Relaxed surfaces of ZnBeTe2 (I-42d)

Miller indices refer to the conventional cell with roughly a = 5.9 Å, c = 11.7 Å. A slab's termination, or an adsorbate's site, needn't be the most stable one. Unless it was free, the lattice is the bulk crystal's, which may come from another functional.

A (102) slab with CO added as an adsorbate (20 Be, 1 C, 1 O, 40 Te and 20 Zn atoms), relaxed in r2SCAN with the first 46 atoms held:
82
Lattice="11.796 0 0 0 16.6094 0 0 0 22.7811" pbc="T T F"
Te 4.463 2.257 5.717
Te 10.361 2.257 5.717
Te 4.58 6.231 5.835
Te 10.478 6.231 5.835
Te 4.24 14.53 5.829
Te 10.138 14.53 5.829
Te 4.36 10.203 5.952
Te 10.258 10.203 5.952
Zn 5.559 0.044 6.445
Zn 11.457 0.044 6.445
Be 5.594 4.194 6.505
Be 11.492 4.194 6.505
Be 5.595 8.26 6.546
Be 11.493 8.26 6.546
Zn 5.562 12.416 6.483
Zn 11.46 12.416 6.483
Zn 3.108 2.074 7.977
Zn 9.006 2.074 7.977
Zn 3.084 6.213 8.01
Zn 8.982 6.213 8.01
Te 1.565 8.378 8.003
Te 7.463 8.378 8.003
Be 3.042 10.349 8.014
Be 8.94 10.349 8.014
Te 1.734 12.434 8.033
Te 7.632 12.434 8.033
Be 3.071 14.513 7.983
Be 8.969 14.513 7.983
Te 1.445 4.14 8.114
Te 7.343 4.14 8.114
Te 1.609 16.5 8.139
Te 7.507 16.5 8.139
Te 4.507 14.614 10.015
Te 10.405 14.614 10.015
Te 4.671 2.04 10.141
Te 10.569 2.04 10.141
Te 4.337 10.344 10.141
Te 10.235 10.344 10.141
Zn 0.085 12.423 10.098
Zn 5.983 12.423 10.098
Be 0.117 16.58 10.1
Be 6.015 16.58 10.1
Be 0.117 4.109 10.181
Be 6.015 4.109 10.181
Zn 0.085 8.266 10.183
Zn 5.983 8.266 10.183
Te 4.507 6.075 10.266
Te 10.406 6.076 10.265
Te 1.606 4.185 12.146
Te 7.512 4.185 12.138
Te 1.735 8.255 12.246
Te 7.63 8.254 12.245
Te 1.435 16.549 12.157
Te 7.347 16.549 12.164
Zn 3.102 1.99 12.294
Zn 9.019 1.996 12.305
Be 3.068 6.173 12.297
Be 8.966 6.176 12.295
Be 3.039 10.344 12.265
Be 8.936 10.34 12.264
Te 1.562 12.315 12.283
Te 7.465 12.313 12.276
Zn 3.078 14.488 12.26
Zn 8.99 14.481 12.264
Be 5.595 12.427 13.727
Be 11.491 12.423 13.748
Zn 5.563 4.043 13.826
Zn 11.459 4.045 13.85
Zn 5.562 8.274 13.796
Zn 11.46 8.275 13.792
Be 5.597 16.496 13.767
Be 11.733 16.497 14.058
Te 4.359 10.487 14.327
Te 10.252 10.481 14.327
Te 4.239 6.16 14.449
Te 10.133 6.167 14.448
Te 10.454 14.439 14.444
Te 4.582 14.459 14.437
Te 4.469 1.826 14.553
Te 10.342 1.847 14.569
C 0.945 16.456 15.472
O 1.519 16.413 16.443

A (102) slab with CO added as an adsorbate (20 Be, 1 C, 1 O, 40 Te and 20 Zn atoms), relaxed in r2SCAN with the first 46 atoms held:
82
Lattice="11.796 0 0 0 16.6094 0 0 0 22.7811" pbc="T T F"
Te 4.463 2.257 5.717
Te 10.361 2.257 5.717
Te 4.58 6.231 5.835
Te 10.478 6.231 5.835
Te 4.24 14.53 5.829
Te 10.138 14.53 5.829
Te 4.36 10.203 5.952
Te 10.258 10.203 5.952
Zn 5.559 0.044 6.445
Zn 11.457 0.044 6.445
Be 5.594 4.194 6.505
Be 11.492 4.194 6.505
Be 5.595 8.26 6.546
Be 11.493 8.26 6.546
Zn 5.562 12.416 6.483
Zn 11.46 12.416 6.483
Zn 3.108 2.074 7.977
Zn 9.006 2.074 7.977
Zn 3.084 6.213 8.01
Zn 8.982 6.213 8.01
Te 1.565 8.378 8.003
Te 7.463 8.378 8.003
Be 3.042 10.349 8.014
Be 8.94 10.349 8.014
Te 1.734 12.434 8.033
Te 7.632 12.434 8.033
Be 3.071 14.513 7.983
Be 8.969 14.513 7.983
Te 1.445 4.14 8.114
Te 7.343 4.14 8.114
Te 1.609 16.5 8.139
Te 7.507 16.5 8.139
Te 4.507 14.614 10.015
Te 10.405 14.614 10.015
Te 4.671 2.04 10.141
Te 10.569 2.04 10.141
Te 4.337 10.344 10.141
Te 10.235 10.344 10.141
Zn 0.085 12.423 10.098
Zn 5.983 12.423 10.098
Be 0.117 16.58 10.1
Be 6.015 16.58 10.1
Be 0.117 4.109 10.181
Be 6.015 4.109 10.181
Zn 0.085 8.266 10.183
Zn 5.983 8.266 10.183
Te 4.509 6.076 10.263
Te 10.407 6.075 10.262
Te 1.593 4.193 12.132
Te 7.511 4.188 12.14
Te 1.733 8.253 12.248
Te 1.445 16.552 12.169
Te 7.344 16.556 12.17
Zn 3.095 2.02 12.289
Zn 9.02 2.014 12.304
Be 3.063 6.166 12.283
Be 8.983 6.165 12.296
Te 7.636 8.248 12.251
Be 3.039 10.338 12.263
Be 8.938 10.339 12.266
Te 1.565 12.311 12.277
Te 7.462 12.31 12.278
Zn 3.081 14.478 12.267
Zn 8.976 14.478 12.268
Be 5.594 12.429 13.733
Be 11.492 12.434 13.73
Zn 5.561 4.034 13.826
Zn 5.563 8.277 13.793
Zn 11.459 8.277 13.802
Be 5.589 16.492 13.77
Be 11.493 16.501 13.78
Zn 11.68 4.06 14.093
Te 4.358 10.486 14.328
Te 10.258 10.492 14.327
Te 4.235 6.156 14.439
Te 10.151 6.154 14.439
Te 4.577 14.457 14.445
Te 10.477 14.462 14.442
Te 4.455 1.826 14.553
Te 10.371 1.836 14.552
C 1.056 4.104 15.869
O 1.466 4.068 16.916

A (102) slab (20 Be, 40 Te and 20 Zn atoms), relaxed in r2SCAN with the first 46 atoms held:
80
Lattice="11.796 0 0 0 16.6094 0 0 0 22.7811" pbc="T T F"
Te 4.463 2.257 5.717
Te 10.361 2.257 5.717
Te 4.58 6.231 5.835
Te 10.478 6.231 5.835
Te 4.24 14.53 5.829
Te 10.138 14.53 5.829
Te 4.36 10.203 5.952
Te 10.258 10.203 5.952
Zn 5.559 0.044 6.445
Zn 11.457 0.044 6.445
Be 5.594 4.194 6.505
Be 11.492 4.194 6.505
Be 5.595 8.26 6.546
Be 11.493 8.26 6.546
Zn 5.562 12.416 6.483
Zn 11.46 12.416 6.483
Zn 3.108 2.074 7.977
Zn 9.006 2.074 7.977
Zn 3.084 6.213 8.01
Zn 8.982 6.213 8.01
Te 1.565 8.378 8.003
Te 7.463 8.378 8.003
Be 3.042 10.349 8.014
Be 8.94 10.349 8.014
Te 1.734 12.434 8.033
Te 7.632 12.434 8.033
Be 3.071 14.513 7.983
Be 8.969 14.513 7.983
Te 1.445 4.14 8.114
Te 7.343 4.14 8.114
Te 1.609 16.5 8.139
Te 7.507 16.5 8.139
Te 4.507 14.614 10.015
Te 10.405 14.614 10.015
Te 4.671 2.04 10.141
Te 10.569 2.04 10.141
Te 4.337 10.344 10.141
Te 10.235 10.344 10.141
Zn 0.085 12.423 10.098
Zn 5.983 12.423 10.098
Be 0.117 16.58 10.1
Be 6.015 16.58 10.1
Be 0.117 4.109 10.181
Be 6.015 4.109 10.181
Zn 0.085 8.266 10.183
Zn 5.983 8.266 10.183
Te 4.507 6.075 10.265
Te 10.405 6.075 10.265
Te 1.609 4.188 12.141
Te 7.507 4.188 12.14
Te 1.733 8.254 12.247
Te 7.632 8.255 12.247
Te 1.444 16.549 12.166
Te 7.342 16.549 12.166
Zn 3.106 2.004 12.3
Zn 9.004 2.004 12.301
Be 3.069 6.177 12.298
Be 8.967 6.176 12.298
Be 3.04 10.34 12.266
Be 8.938 10.341 12.266
Te 1.565 12.311 12.277
Te 7.462 12.311 12.277
Zn 3.082 14.475 12.267
Zn 8.98 14.475 12.268
Be 5.593 12.431 13.733
Be 11.493 12.43 13.733
Zn 5.562 4.035 13.836
Zn 11.459 4.036 13.836
Zn 5.564 8.272 13.798
Zn 11.461 8.272 13.798
Be 5.593 16.495 13.771
Be 11.49 16.495 13.774
Te 4.361 10.486 14.326
Te 10.258 10.486 14.326
Te 4.239 6.159 14.448
Te 10.136 6.159 14.449
Te 4.579 14.46 14.443
Te 10.477 14.458 14.444
Te 4.463 1.823 14.559
Te 10.36 1.824 14.561

A (102) slab (20 Be, 40 Te and 20 Zn atoms), relaxed in HSE06+D4 with the first 46 atoms held:
80
Lattice="11.796 0 0 0 16.6094 0 0 0 22.7811" pbc="T T F"
Te 4.463 2.257 5.717
Te 10.361 2.257 5.717
Te 4.58 6.231 5.835
Te 10.478 6.231 5.835
Te 4.24 14.53 5.829
Te 10.138 14.53 5.829
Te 4.36 10.203 5.952
Te 10.258 10.203 5.952
Zn 5.559 0.044 6.445
Zn 11.457 0.044 6.445
Be 5.594 4.194 6.505
Be 11.492 4.194 6.505
Be 5.595 8.26 6.546
Be 11.493 8.26 6.546
Zn 5.562 12.416 6.483
Zn 11.46 12.416 6.483
Zn 3.108 2.074 7.977
Zn 9.006 2.074 7.977
Zn 3.084 6.213 8.01
Zn 8.982 6.213 8.01
Te 1.565 8.378 8.003
Te 7.463 8.378 8.003
Be 3.042 10.349 8.014
Be 8.94 10.349 8.014
Te 1.734 12.434 8.033
Te 7.632 12.434 8.033
Be 3.071 14.513 7.983
Be 8.969 14.513 7.983
Te 1.445 4.14 8.114
Te 7.343 4.14 8.114
Te 1.609 16.5 8.139
Te 7.507 16.5 8.139
Te 4.507 14.614 10.015
Te 10.405 14.614 10.015
Te 4.671 2.04 10.141
Te 10.569 2.04 10.141
Te 4.337 10.344 10.141
Te 10.235 10.344 10.141
Zn 0.085 12.423 10.098
Zn 5.983 12.423 10.098
Be 0.117 16.58 10.1
Be 6.015 16.58 10.1
Be 0.117 4.109 10.181
Be 6.015 4.109 10.181
Zn 0.085 8.266 10.183
Zn 5.983 8.266 10.183
Te 4.523 6.062 10.246
Te 10.421 6.062 10.246
Te 1.623 4.197 12.084
Te 7.521 4.197 12.084
Te 1.441 16.537 12.124
Te 7.339 16.537 12.124
Be 3.078 6.167 12.229
Be 8.976 6.167 12.229
Te 1.771 8.242 12.2
Te 7.669 8.242 12.2
Be 3.043 10.326 12.218
Be 8.941 10.326 12.218
Te 1.583 12.282 12.247
Te 7.481 12.282 12.247
Zn 3.069 14.461 12.234
Zn 8.967 14.461 12.234
Zn 3.086 1.996 12.261
Zn 8.984 1.996 12.261
Zn 5.567 8.256 13.706
Zn 11.465 8.256 13.706
Be 5.603 12.417 13.659
Be 11.501 12.417 13.659
Be 5.592 16.479 13.704
Be 11.49 16.479 13.704
Zn 5.559 4.016 13.754
Zn 11.457 4.016 13.754
Te 4.374 10.481 14.238
Te 10.272 10.481 14.238
Te 4.231 6.143 14.357
Te 10.129 6.143 14.357
Te 4.609 14.441 14.372
Te 10.507 14.441 14.372
Te 4.472 1.795 14.493
Te 10.37 1.795 14.493

A (102) slab with CO added as an adsorbate (20 Be, 1 C, 1 O, 40 Te and 20 Zn atoms), relaxed in HSE06+D4 with the first 46 atoms held:
82
Lattice="11.796 0 0 0 16.6094 0 0 0 22.7811" pbc="T T F"
Te 4.463 2.257 5.717
Te 10.361 2.257 5.717
Te 4.58 6.231 5.835
Te 10.478 6.231 5.835
Te 4.24 14.53 5.829
Te 10.138 14.53 5.829
Te 4.36 10.203 5.952
Te 10.258 10.203 5.952
Zn 5.559 0.044 6.445
Zn 11.457 0.044 6.445
Be 5.594 4.194 6.505
Be 11.492 4.194 6.505
Be 5.595 8.26 6.546
Be 11.493 8.26 6.546
Zn 5.562 12.416 6.483
Zn 11.46 12.416 6.483
Zn 3.108 2.074 7.977
Zn 9.006 2.074 7.977
Zn 3.084 6.213 8.01
Zn 8.982 6.213 8.01
Te 1.565 8.378 8.003
Te 7.463 8.378 8.003
Be 3.042 10.349 8.014
Be 8.94 10.349 8.014
Te 1.734 12.434 8.033
Te 7.632 12.434 8.033
Be 3.071 14.513 7.983
Be 8.969 14.513 7.983
Te 1.445 4.14 8.114
Te 7.343 4.14 8.114
Te 1.609 16.5 8.139
Te 7.507 16.5 8.139
Te 4.507 14.614 10.015
Te 10.405 14.614 10.015
Te 4.671 2.04 10.141
Te 10.569 2.04 10.141
Te 4.337 10.344 10.141
Te 10.235 10.344 10.141
Zn 0.085 12.423 10.098
Zn 5.983 12.423 10.098
Be 0.117 16.58 10.1
Be 6.015 16.58 10.1
Be 0.117 4.109 10.181
Be 6.015 4.109 10.181
Zn 0.085 8.266 10.183
Zn 5.983 8.266 10.183
Te 4.521 6.063 10.247
Te 10.419 6.062 10.248
Te 1.63 4.192 12.079
Te 7.52 4.193 12.086
Te 1.443 16.538 12.122
Te 7.327 16.538 12.113
Zn 8.98 1.981 12.25
Be 3.074 6.169 12.228
Be 8.972 6.167 12.229
Te 1.768 8.245 12.197
Te 7.669 8.245 12.198
Be 3.038 10.33 12.216
Be 8.937 10.333 12.217
Te 1.584 12.289 12.246
Zn 3.081 14.468 12.233
Zn 8.962 14.474 12.223
Zn 3.103 1.985 12.265
Te 7.477 12.29 12.252
Zn 5.582 8.261 13.722
Zn 11.481 8.262 13.725
Be 5.606 12.412 13.678
Be 11.502 12.415 13.655
Be 11.494 16.479 13.701
Zn 5.579 4.032 13.787
Zn 11.473 4.03 13.758
Be 5.84 16.48 13.993
Te 4.368 10.478 14.236
Te 10.27 10.484 14.236
Te 10.133 6.15 14.354
Te 4.23 6.154 14.353
Te 4.593 14.427 14.372
Te 10.505 14.442 14.365
Te 4.47 1.818 14.497
Te 10.382 1.803 14.481
C 6.91 16.434 15.377
O 7.55 16.388 16.297
